Relaxed structures from a DFT study of an O vacancy holding one H in amorphous InGaZnO4 of low density (5.24 g/cm³)

They can include metastable forms and reference structures, such as a clean host or a free molecule. Learned potentials proposed many of the starting structures, and made any amorphous part.

A periodic cell (Ga24HIn24O95Zn24, charge -1), relaxed in r2SCAN:
168
Lattice="13.3354 0 0 0 13.3354 0 0 0 13.3354" pbc="T T T"
Ga 11.053 1.28 0.219
O 13.186 5.07 0.158
O 6.261 8.949 0.172
In 12.888 9.788 0.299
O 6.699 0.514 0.521
O 9.283 1.835 0.46
O 4.623 3.312 0.452
In 1.109 6.629 0.489
O 4.496 11.287 0.535
Ga 8.965 3.642 0.566
Ga 5.58 4.907 0.599
O 3.127 6.941 0.635
Zn 7.419 7.374 0.563
Zn 5.016 13.044 0.843
Zn 0.142 3.354 0.865
O 10.898 9.952 0.879
O 7.182 3.945 1.049
Zn 6.093 2.258 1.134
Ga 1.99 0.751 1.243
O 1.778 2.578 1.398
O 0.078 8.15 1.515
O 8.787 12.33 1.513
O 11.527 0.196 1.675
In 5.634 10.044 1.782
O 3.676 0.495 1.949
In 10.71 11.624 2.019
In 3.355 3.705 2.108
O 12.077 2.841 2.186
O 9.548 4.388 2.162
O 4.871 5.254 2.299
O 7.719 6.756 2.371
O 12.937 10.741 2.431
O 4.084 8.863 2.504
O 1.962 5.364 2.61
In 7.527 0.07 2.7
O 0.796 0.295 2.655
Zn 7.728 4.865 2.832
In 3.623 6.835 2.76
Ga 12.519 1.209 2.868
O 6.242 1.643 3.035
O 2.486 11.382 3.036
O 5.93 11.944 2.961
Ga 11.056 4.113 3.122
Ga 13.218 8.977 3.15
O 6.933 9.369 3.321
Ga 0.76 11.888 3.282
O 12.289 5.491 3.413
Ga 3.007 9.722 3.698
In 4.063 12.644 3.774
Ga 0.676 4.934 3.853
Ga 7.613 7.755 3.896
O 3.968 3.087 4.07
O 1.472 8.825 4.077
O 10.456 11.395 4.064
O 0.674 3.142 4.308
O 6.913 4.108 4.419
O 12.005 8.521 4.394
Ga 5.751 2.701 4.456
O 12.025 1.004 4.601
O 8.218 0.244 4.752
O 10.712 3.48 4.771
O 4.197 10.549 4.844
In 6.536 10.741 4.797
O 3.533 7.224 4.862
O 9.06 8.284 4.94
Zn 10.513 9.626 4.919
Zn 12.144 6.667 4.97
O 2.916 0.328 5.123
In 2.387 2.29 5.116
O 0.291 11.823 5.073
O 6.604 6.812 5.197
Ga 9.533 12.38 5.316
Zn 12.38 2.754 5.438
O 0.706 5.876 5.476
Zn 1.776 7.575 5.64
O 5.635 12.399 5.832
Ga 12.45 13.056 5.799
Ga 7.181 5.155 5.903
O 8.974 5.52 5.93
O 8.311 11.142 5.864
Ga 6.925 0.319 6.182
O 5.948 1.918 6.159
Zn 1.769 12.562 6.19
In 4.999 7.722 6.257
Ga 9.454 7.205 6.398
Zn 10.382 4.324 6.462
O 6.272 9.509 6.549
O 10.835 12.708 6.598
O 11.247 6.893 6.665
In 4.481 10.788 6.949
O 0.364 0.396 6.973
O 1.864 2.949 6.957
O 10.499 9.72 7.026
O 12.235 3.772 7.102
Zn 0.719 4.625 7.066
O 0.939 8.273 7.235
In 8.271 9.812 7.435
O 6.947 4.333 7.535
O 3.71 8.889 7.481
O 2.588 11.626 7.604
In 12.19 8.505 7.662
O 7.738 0.141 7.817
O 8.461 7.793 7.839
O 5.275 6.452 7.888
Zn 11.24 11.352 7.931
Zn 1.471 10.071 8.049
Ga 1.088 1.671 8.067
O 9.806 3.583 8.207
In 5.765 2.461 8.29
O 12.885 10.435 8.452
O 1.578 5.28 8.677
Ga 11.606 3.18 8.893
Ga 8.238 4.208 8.905
Zn 3.894 5.432 8.958
In 6.929 6.94 8.984
O 4.897 11.087 8.989
O 5.227 0.564 9.144
In 8.9 1.28 9.101
O 2.365 1.067 9.236
O 0.002 2.51 9.194
O 4.317 3.606 9.186
In 1.47 7.306 9.198
O 8.131 10.806 9.255
In 3.467 12.701 9.304
O 12.716 7.543 9.434
O 10.833 1.538 9.491
O 7.453 2.666 9.566
In 4.203 8.855 9.579
In 6.57 12.331 9.552
O 2.043 9.329 9.768
O 10.992 11.872 9.813
Zn 0.66 4.201 10.049
O 8.194 5.682 9.981
O 3.392 6.933 9.995
O 6.244 8.506 10.096
Zn 2.999 2.695 10.151
O 12.043 4.484 10.18
Zn 12.832 10.938 10.414
Ga 9.329 11.586 10.454
Zn 11.602 0.292 10.719
O 8.302 13.196 10.664
H 13.175 0.533 10.801
Ga 12.359 7.744 11.199
O 3.09 12.048 11.266
O 1.682 3.207 11.378
O 6.086 11.384 11.465
Zn 9.188 6.285 11.573
Zn 0.52 1.723 11.725
Zn 1.958 9.134 11.723
In 7.16 9.548 11.656
O 11.88 9.497 11.667
O 3.956 9.204 11.773
O 11.085 6.701 11.917
Ga 1.248 11.99 11.876
O 0.739 7.601 11.954
O 8.87 10.82 12.049
Ga 4.382 10.997 12.078
In 11.626 4.643 12.174
O 9.554 4.515 12.437
O 8.577 7.998 12.355
O 10.585 13.28 12.353
Zn 10.05 9.29 12.633
O 12.241 2.492 12.789
O 5.979 6.327 12.937
Zn 4.567 7.698 12.896
In 8.51 13.182 12.885
O 1.308 0.245 12.952
O 1.378 10.477 13.027

A periodic cell (Ga24HIn24O95Zn24, charge -1), relaxed in HSE06:
168
Lattice="13.3354 0 0 0 13.3354 0 0 0 13.3354" pbc="T T T"
Ga 11.052 1.292 0.216
O 13.195 5.077 0.152
O 6.258 8.949 0.197
In 12.878 9.811 0.3
O 9.287 1.868 0.441
O 6.677 0.54 0.502
O 4.614 3.327 0.483
In 1.092 6.651 0.464
O 4.528 11.277 0.527
Ga 8.965 3.669 0.574
Ga 5.566 4.916 0.621
Zn 7.411 7.365 0.577
O 3.092 6.958 0.67
Zn 5.004 13.048 0.812
Zn 0.141 3.367 0.883
O 10.893 9.992 0.859
Zn 6.099 2.28 1.142
O 7.182 3.968 1.051
Ga 1.988 0.768 1.24
O 1.785 2.589 1.414
O 0.053 8.155 1.483
O 8.759 12.379 1.493
O 11.499 0.2 1.672
In 5.629 10.04 1.797
O 3.669 0.475 1.935
In 10.662 11.642 1.994
In 3.352 3.718 2.134
O 12.085 2.836 2.204
O 9.55 4.385 2.175
O 4.851 5.273 2.308
O 7.724 6.764 2.391
O 12.946 10.73 2.419
O 4.097 8.858 2.528
O 0.776 0.28 2.62
In 7.5 0.066 2.712
O 1.976 5.353 2.656
Zn 7.732 4.872 2.846
In 3.604 6.839 2.782
Ga 12.507 1.193 2.861
O 6.262 1.66 3.036
O 2.48 11.367 3.024
O 5.914 11.948 2.977
Ga 11.055 4.103 3.132
Ga 13.225 8.973 3.124
O 6.926 9.38 3.337
Ga 0.758 11.881 3.261
O 12.29 5.468 3.433
Ga 3.009 9.72 3.705
In 4.033 12.633 3.745
Ga 0.678 4.928 3.877
Ga 7.61 7.765 3.908
O 1.481 8.798 4.04
O 10.428 11.384 4.025
O 3.976 3.078 4.078
O 0.691 3.144 4.341
O 6.91 4.114 4.434
O 12.009 8.519 4.359
Ga 5.761 2.699 4.467
O 12.038 0.994 4.594
O 8.213 0.231 4.747
O 10.695 3.462 4.771
In 6.525 10.749 4.806
O 3.549 7.239 4.879
O 9.067 8.268 4.942
Zn 10.518 9.616 4.9
O 4.175 10.574 4.853
Zn 12.151 6.68 4.967
O 2.92 0.335 5.093
In 2.406 2.297 5.134
O 0.308 11.832 5.052
O 6.613 6.81 5.206
Ga 9.538 12.372 5.294
Zn 12.374 2.749 5.431
O 0.704 5.88 5.486
Zn 1.776 7.576 5.634
O 8.316 11.139 5.842
Ga 12.468 13.051 5.789
Ga 7.175 5.154 5.923
O 5.656 12.375 5.874
O 8.964 5.525 6.005
Ga 6.932 0.311 6.189
O 5.939 1.896 6.156
Zn 1.789 12.565 6.178
In 5.02 7.716 6.267
Ga 9.465 7.214 6.414
Zn 10.345 4.272 6.47
O 6.281 9.507 6.537
O 10.851 12.685 6.563
O 11.258 6.929 6.661
O 0.376 0.384 6.966
O 1.863 2.934 6.964
O 10.509 9.725 7.014
In 4.489 10.776 6.956
O 12.214 3.752 7.106
Zn 0.7 4.611 7.071
O 0.946 8.294 7.228
In 8.282 9.834 7.415
O 6.944 4.27 7.52
O 3.756 8.876 7.495
O 2.601 11.623 7.598
In 12.2 8.518 7.664
O 7.731 0.188 7.829
O 8.483 7.835 7.848
O 5.36 6.442 7.878
Zn 11.228 11.355 7.934
Ga 1.087 1.655 8.069
Zn 1.462 10.088 8.066
O 9.786 3.566 8.229
In 5.779 2.435 8.293
O 12.876 10.439 8.452
O 1.543 5.285 8.674
Ga 11.594 3.163 8.897
Ga 8.215 4.206 8.902
Zn 3.974 5.427 8.951
In 6.969 6.995 8.998
O 4.892 11.089 8.987
In 8.877 1.293 9.13
O 5.229 0.553 9.162
O 2.374 1.05 9.223
O 13.325 2.489 9.182
O 4.334 3.59 9.167
In 1.486 7.302 9.164
O 8.133 10.866 9.197
In 3.471 12.691 9.303
O 12.739 7.56 9.421
O 10.81 1.525 9.484
O 7.441 2.673 9.593
In 4.209 8.854 9.587
In 6.559 12.321 9.561
O 2.058 9.313 9.757
O 10.972 11.867 9.818
O 3.408 6.929 9.938
Zn 0.655 4.186 10.036
O 8.193 5.69 9.961
Zn 3.02 2.674 10.14
O 6.249 8.523 10.113
O 12.037 4.447 10.195
Zn 12.813 10.936 10.416
Ga 9.306 11.586 10.452
Zn 11.581 0.289 10.716
O 8.283 13.195 10.688
H 13.164 0.529 10.811
Ga 12.38 7.74 11.183
O 3.101 12.038 11.262
O 1.695 3.2 11.352
O 6.085 11.356 11.455
Zn 9.199 6.281 11.563
Zn 0.529 1.728 11.731
Zn 1.947 9.141 11.709
In 7.153 9.53 11.694
O 11.896 9.478 11.677
O 3.95 9.193 11.775
O 11.103 6.695 11.882
O 0.756 7.584 11.928
Ga 1.256 12 11.876
O 8.869 10.755 12.003
Ga 4.386 10.981 12.075
In 11.636 4.65 12.175
O 8.572 7.972 12.376
O 10.557 13.302 12.357
O 9.577 4.532 12.458
Zn 10.055 9.271 12.623
O 12.248 2.496 12.806
O 1.333 0.255 12.946
Zn 4.543 7.698 12.926
In 8.495 13.274 12.886
O 5.952 6.332 12.957
O 1.36 10.479 13.015

A periodic cell (Ga24HIn24O95Zn24, charge +1), relaxed in r2SCAN:
168
Lattice="13.3354 0 0 0 13.3354 0 0 0 13.3354" pbc="T T T"
O 6.189 8.851 0.18
In 12.832 9.526 0.218
Ga 11.034 1.181 0.319
O 9.29 1.766 0.523
O 4.352 11.209 0.528
O 4.584 3.273 0.598
In 1.084 6.553 0.621
O 3.103 6.863 0.618
Zn 7.391 7.265 0.577
O 6.69 0.437 0.656
Ga 5.588 4.827 0.674
Ga 8.921 3.547 0.799
Zn 5.005 12.909 0.844
O 10.928 9.891 0.935
Zn 0.107 3.388 0.989
Zn 5.954 2.142 1.326
O 7.137 3.83 1.261
Ga 2.066 0.922 1.37
O 1.763 2.705 1.565
O 0.185 8.167 1.64
O 8.845 12.263 1.611
O 11.528 0.248 1.848
In 5.635 10.033 1.771
O 3.785 0.613 1.9
In 10.822 11.603 2.056
In 3.377 3.765 2.277
O 7.866 6.681 2.338
O 4.896 5.306 2.362
O 3.982 8.933 2.365
O 13.113 10.845 2.365
O 12.247 2.891 2.452
O 9.494 4.134 2.48
O 1.887 5.403 2.586
O 0.856 0.307 2.666
In 3.625 6.891 2.726
In 7.53 13.293 2.776
Ga 12.595 1.187 3.025
Zn 7.633 4.867 2.993
O 5.875 11.9 2.966
O 6.153 1.452 3.244
Ga 13.262 9.136 3.193
O 7.037 9.369 3.229
Ga 11.091 4.085 3.315
O 12.274 5.507 3.431
O 2.743 11.624 3.372
Ga 0.921 11.928 3.385
Ga 3.145 9.853 3.7
Ga 7.7 7.748 3.814
Ga 0.678 5.052 3.922
In 4.23 13.135 3.855
O 4.073 3 4.09
O 1.493 9.227 4.146
O 10.579 11.454 4.108
O 12 8.631 4.357
Ga 5.828 2.703 4.59
O 6.953 4.125 4.655
O 8.187 0.216 4.849
O 12.261 1.184 4.81
O 3.431 7.228 4.772
In 6.544 10.646 4.785
Zn 12.088 6.792 4.927
O 6.522 6.863 4.947
O 9.126 8.162 4.947
Zn 10.471 9.65 4.955
O 4.471 9.933 4.956
O 0.969 3.588 5.074
O 10.975 3.666 5.105
O 0.341 11.976 5.128
O 2.934 0.623 5.225
O 0.686 6.27 5.341
Ga 9.543 12.367 5.33
Zn 1.792 7.906 5.561
In 2.863 2.657 5.749
O 8.398 11.009 5.737
O 5.52 12.328 5.719
Zn 12.604 2.88 5.789
Ga 12.44 13.09 5.917
In 5.005 7.893 5.993
Ga 6.798 5.333 6.131
Ga 6.824 0.215 6.225
O 5.831 1.782 6.238
Zn 1.795 12.847 6.248
Zn 9.645 3.985 6.306
O 8.637 5.551 6.404
Zn 1.691 5.138 6.534
Ga 9.457 7.167 6.479
O 3.482 4.528 6.607
O 11.253 6.876 6.67
O 6.365 9.569 6.697
O 10.786 12.735 6.655
In 4.455 10.726 6.948
O 10.563 9.765 7.045
O 0.881 8.374 7.202
O 0.184 0.067 7.393
O 5.789 6.439 7.441
O 3.732 8.78 7.423
In 8.331 9.878 7.465
O 2.568 11.581 7.466
O 2.18 2.151 7.64
O 6.753 4.039 7.576
In 12.152 8.457 7.726
O 12.568 2.769 7.776
O 7.603 13.175 7.857
O 8.681 7.909 7.989
Zn 11.286 11.38 7.971
O 9.503 3.203 8.081
Zn 1.397 10.147 8.05
Zn 4.286 5.357 8.25
Ga 0.636 1.524 8.399
In 5.566 2.36 8.4
O 1.342 5.123 8.48
O 12.844 10.364 8.63
Ga 11.101 2.794 8.918
Ga 7.995 4.028 8.938
In 1.582 7.225 8.903
In 7.109 7.001 8.961
O 4.713 10.988 9.04
O 5.079 0.418 9.112
Zn 2.529 3.417 9.117
In 8.66 1.031 9.182
O 4.347 3.71 9.322
Zn 13.232 4.362 9.292
In 3.297 12.665 9.254
H 1.884 0.33 9.432
O 3.517 6.74 9.421
O 12.839 7.354 9.442
O 7.968 10.637 9.372
In 4.186 8.764 9.517
O 10.647 1.186 9.615
In 6.4 12.164 9.608
O 7.319 2.479 9.687
O 2.038 9.203 9.673
O 8.191 5.538 9.941
O 10.828 11.617 9.898
O 0.869 2.574 10.012
O 11.627 4.034 10.153
O 6.155 8.322 10.167
Zn 12.508 10.585 10.527
Ga 9.16 11.405 10.549
O 8.178 13.03 10.784
Zn 11.449 13.278 10.847
O 0.01 13.159 10.873
Ga 12.313 7.574 11.174
O 2.993 11.943 11.281
O 5.979 11.228 11.496
Zn 9.129 6.121 11.612
Zn 1.831 9.122 11.575
O 11.601 9.243 11.643
Zn 0.397 1.653 11.666
O 11.084 6.411 11.736
In 7.093 9.41 11.678
O 3.794 9.08 11.772
Ga 1.317 12.375 11.934
Ga 4.281 10.863 12.079
In 11.556 4.437 12.217
O 0.598 10.672 12.158
O 8.743 10.717 12.189
O 0.527 7.816 12.255
O 8.549 7.866 12.364
O 10.569 13.107 12.548
O 9.526 4.47 12.694
Zn 9.914 9.215 12.784
O 12.256 2.376 12.859
Zn 4.557 7.623 12.935
O 1.467 0.519 13.017
O 5.97 6.225 12.973
In 8.472 13.087 13.001
O 13.281 4.966 13.306

A periodic cell (Ga24HIn24O95Zn24, charge +1), relaxed in HSE06:
168
Lattice="13.3354 0 0 0 13.3354 0 0 0 13.3354" pbc="T T T"
O 6.186 8.858 0.198
In 12.823 9.544 0.214
Ga 11.039 1.193 0.318
O 9.301 1.799 0.511
O 4.397 11.216 0.518
O 6.681 0.46 0.636
O 4.588 3.278 0.609
In 1.07 6.564 0.609
O 3.071 6.886 0.643
Zn 7.38 7.263 0.587
Ga 5.576 4.835 0.677
Ga 8.933 3.575 0.797
Zn 4.995 12.936 0.847
O 10.927 9.924 0.915
Zn 0.113 3.387 1.003
O 7.15 3.87 1.242
Zn 5.996 2.175 1.315
Ga 2.066 0.92 1.379
O 1.774 2.702 1.568
O 0.153 8.166 1.609
O 8.822 12.309 1.591
O 11.513 0.237 1.839
In 5.629 10.037 1.782
O 3.771 0.591 1.932
In 10.772 11.612 2.04
In 3.382 3.759 2.286
O 12.236 2.871 2.448
O 4.871 5.312 2.353
O 7.861 6.7 2.357
O 3.997 8.927 2.381
O 13.115 10.834 2.359
O 9.506 4.148 2.475
O 0.839 0.293 2.65
O 1.896 5.387 2.61
In 3.612 6.887 2.735
In 7.512 13.301 2.78
Ga 12.581 1.169 3.018
Zn 7.65 4.877 2.997
O 5.865 11.918 2.978
O 6.212 1.508 3.216
Ga 13.257 9.128 3.169
O 7.023 9.392 3.244
Ga 11.095 4.069 3.321
O 2.726 11.596 3.369
Ga 0.911 11.917 3.372
O 12.285 5.476 3.453
Ga 3.14 9.83 3.71
Ga 7.689 7.768 3.826
Ga 0.69 5.04 3.94
In 4.196 13.086 3.864
O 4.077 2.996 4.091
O 1.485 9.195 4.12
O 10.527 11.428 4.077
O 12.001 8.612 4.33
Ga 5.835 2.707 4.585
O 6.936 4.144 4.653
O 8.187 0.21 4.84
O 12.26 1.167 4.801
O 3.444 7.263 4.767
In 6.529 10.655 4.798
Zn 12.101 6.786 4.929
Zn 10.487 9.633 4.944
O 6.519 6.882 4.959
O 9.114 8.178 4.955
O 4.454 9.958 4.967
O 0.967 3.576 5.093
O 10.957 3.638 5.102
O 0.345 11.977 5.116
O 2.939 0.616 5.224
Ga 9.536 12.354 5.32
O 0.693 6.252 5.356
Zn 1.78 7.893 5.552
In 2.871 2.65 5.743
O 5.521 12.332 5.728
Zn 12.589 2.862 5.785
O 8.363 11.042 5.766
Ga 12.446 13.082 5.912
In 5.009 7.898 6.001
Ga 6.808 5.342 6.13
Ga 6.83 0.219 6.219
O 5.842 1.788 6.233
Zn 9.638 3.988 6.31
Zn 1.798 12.837 6.253
O 8.646 5.566 6.374
Ga 9.459 7.18 6.48
O 3.463 4.512 6.607
Zn 1.659 5.093 6.567
O 10.798 12.699 6.626
O 11.252 6.894 6.668
O 6.359 9.567 6.682
O 10.563 9.744 7.039
In 4.454 10.722 6.957
O 0.888 8.365 7.208
O 0.184 0.075 7.382
O 5.798 6.434 7.443
O 3.76 8.781 7.436
In 8.321 9.87 7.448
O 2.575 11.578 7.474
O 2.18 2.142 7.628
O 6.775 4.038 7.571
In 12.163 8.454 7.727
O 12.562 2.765 7.785
O 7.587 13.236 7.868
O 8.664 7.913 7.981
Zn 11.264 11.358 7.974
O 9.518 3.244 8.099
Zn 1.399 10.139 8.063
Zn 4.285 5.348 8.24
Ga 0.636 1.529 8.38
In 5.596 2.352 8.401
O 1.348 5.123 8.509
O 12.837 10.353 8.63
Ga 11.097 2.797 8.928
Ga 8 4.041 8.94
In 1.585 7.223 8.906
In 7.103 7.009 8.958
O 4.715 11 9.031
O 5.084 0.424 9.134
Zn 2.554 3.384 9.116
In 8.644 1.035 9.215
O 4.368 3.693 9.304
Zn 13.261 4.315 9.315
O 7.978 10.7 9.311
In 3.311 12.665 9.26
H 1.887 0.301 9.442
O 3.516 6.743 9.408
O 12.852 7.372 9.438
In 4.19 8.755 9.52
O 10.628 1.185 9.598
In 6.396 12.162 9.602
O 7.33 2.498 9.696
O 2.052 9.19 9.674
O 8.181 5.555 9.934
O 10.815 11.615 9.904
O 0.892 2.543 10.006
O 11.656 3.995 10.182
O 6.169 8.343 10.15
Zn 12.494 10.585 10.525
Ga 9.14 11.406 10.544
O 8.169 13.034 10.805
Zn 11.434 13.28 10.837
O 13.334 13.143 10.908
Ga 12.331 7.572 11.17
O 3 11.935 11.284
O 5.984 11.202 11.468
Zn 9.144 6.124 11.602
Zn 1.838 9.126 11.576
Zn 0.413 1.635 11.675
O 11.104 6.4 11.703
O 11.621 9.233 11.654
In 7.081 9.389 11.701
O 3.802 9.083 11.772
Ga 1.327 12.367 11.94
O 8.736 10.665 12.146
Ga 4.295 10.862 12.075
In 11.571 4.443 12.223
O 0.541 7.803 12.24
O 0.609 10.667 12.173
O 8.544 7.847 12.38
O 10.543 13.141 12.538
O 9.556 4.483 12.7
Zn 9.915 9.205 12.771
O 12.271 2.375 12.866
O 1.499 0.508 13.02
O 5.945 6.235 12.984
Zn 4.536 7.628 12.954
In 8.465 13.169 13
O 13.278 4.971 13.324

A periodic cell (Ga24HIn24O95Zn24, charge +1), relaxed in r2SCAN:
168
Lattice="13.3354 0 0 0 13.3354 0 0 0 13.3354" pbc="T T T"
O 13.199 5.104 0.147
O 6.143 8.858 0.143
H 12.527 11.937 0.13
In 12.687 10.168 0.187
Ga 11.066 1.229 0.346
In 1.017 6.777 0.392
O 4.307 11.266 0.405
O 9.306 1.843 0.498
O 6.645 0.499 0.59
O 4.574 3.292 0.602
O 3.028 6.889 0.636
Zn 7.338 7.261 0.586
Ga 5.554 4.863 0.707
Zn 4.953 12.965 0.804
Ga 8.945 3.61 0.867
O 10.782 9.849 1.143
Zn 0.135 3.543 1.167
O 0.155 8.496 1.247
Ga 1.975 0.866 1.312
Zn 5.979 2.198 1.278
O 7.142 3.881 1.276
O 1.778 2.67 1.46
O 8.791 12.354 1.501
In 5.577 10.076 1.691
O 11.396 0.332 1.939
O 3.678 0.555 1.898
In 10.73 11.668 2.054
In 3.356 3.727 2.294
O 7.866 6.694 2.336
O 3.995 8.907 2.332
O 4.839 5.317 2.369
O 13.012 10.898 2.543
O 12.312 2.929 2.599
O 9.502 4.104 2.584
O 0.802 0.303 2.666
O 1.894 5.29 2.691
In 3.511 6.865 2.744
In 7.466 13.331 2.702
O 5.822 11.915 2.885
Zn 7.648 4.895 3.036
Ga 13.244 9.1 3
Ga 12.561 1.193 3.077
O 6.02 1.449 3.197
O 7.003 9.407 3.155
O 2.673 11.592 3.434
Ga 11.093 4.058 3.456
O 12.279 5.483 3.479
Ga 0.862 11.956 3.462
Ga 3.094 9.812 3.64
Ga 7.67 7.798 3.776
In 4.168 13.118 3.849
O 1.525 8.905 3.891
Ga 0.671 4.971 4.001
O 10.388 11.451 4.093
O 4.015 3.122 4.213
O 12.03 8.59 4.238
Ga 5.784 2.677 4.574
O 6.869 4.115 4.618
O 8.181 0.339 4.713
In 6.478 10.65 4.709
O 3.445 7.057 4.825
Zn 10.54 9.649 4.798
O 12.27 1.111 4.865
Zn 12.126 6.79 4.918
O 9.037 8.371 4.923
O 4.411 9.879 4.91
O 6.58 6.859 4.952
O 2.834 0.641 5.229
O 0.916 3.499 5.181
O 11.073 3.611 5.247
O 0.333 11.922 5.215
Ga 9.463 12.438 5.307
O 0.667 6.18 5.415
Zn 1.795 7.797 5.531
O 5.435 12.355 5.624
In 2.776 2.598 5.776
O 8.073 11.423 5.943
Zn 12.613 2.704 5.975
O 8.764 5.608 5.999
In 5.023 7.801 5.963
Ga 12.405 13.021 5.98
Ga 6.861 0.145 6.115
Ga 6.925 5.277 6.095
O 5.835 1.744 6.194
Zn 1.748 12.879 6.346
Ga 9.424 7.253 6.358
Zn 9.823 4.152 6.475
O 11.215 7.003 6.601
O 6.373 9.501 6.555
O 10.688 12.816 6.642
Zn 1.215 4.973 6.821
O 10.451 9.88 6.914
In 4.468 10.653 6.891
O 0.877 8.449 7.098
O 2.792 3.949 7.335
O 0.135 0.039 7.432
O 5.727 6.198 7.402
O 3.82 8.71 7.405
In 8.294 9.879 7.356
O 7.217 3.966 7.513
In 12.13 8.637 7.514
O 2.63 11.59 7.451
O 7.515 0.201 7.86
O 8.574 7.874 7.876
Zn 1.379 10.208 7.932
O 12.913 2.65 7.981
Zn 11.163 11.466 7.955
In 6.016 2.244 8.333
O 9.917 3.576 8.292
O 12.833 10.566 8.334
O 2.438 1.055 8.37
Zn 4.17 5.236 8.405
O 0.521 5.584 8.484
Ga 0.617 1.175 8.813
In 7.048 6.933 8.893
O 4.855 11.024 8.917
Ga 8.259 4.072 9.044
In 1.381 7.372 8.966
Ga 11.397 2.841 9.058
In 3.488 12.718 9.09
In 8.881 0.978 9.196
Zn 3.033 2.752 9.195
O 4.702 3.569 9.217
O 8.067 10.745 9.244
O 5.218 0.507 9.312
O 3.341 6.68 9.352
O 10.864 1.13 9.465
O 12.675 8.137 9.486
In 4.163 8.684 9.48
O 2.098 9.29 9.544
Zn 0.447 4.164 9.613
In 6.491 12.195 9.605
O 7.654 2.5 9.762
O 10.911 11.563 9.927
O 8.183 5.612 9.996
O 6.148 8.299 10.1
O 1.354 2.606 10.23
Zn 12.521 10.226 10.259
O 0.197 0.167 10.492
O 12.129 3.644 10.502
Ga 9.226 11.345 10.556
O 8.272 13.011 10.769
Zn 11.595 13.228 10.803
O 3.048 12.105 11.077
Ga 12.276 7.615 11.2
O 11.105 6.304 11.443
O 6 11.192 11.429
Zn 1.8 9.149 11.46
Zn 9.149 6.164 11.638
O 3.765 9.126 11.71
In 7.087 9.363 11.657
O 0.624 10.721 11.693
Ga 1.315 12.435 11.673
Zn 0.474 1.868 11.822
O 0.731 7.528 11.768
O 11.62 9.241 11.84
Ga 4.266 10.927 11.947
O 8.754 10.622 12.137
In 11.594 4.473 12.313
O 8.536 7.846 12.421
O 10.595 13.286 12.434
O 9.578 4.577 12.803
O 1.404 0.443 12.934
Zn 9.885 9.19 12.94
In 8.489 13.264 12.941
O 12.348 2.427 13.048
O 5.895 6.256 12.987
Zn 4.487 7.681 12.982
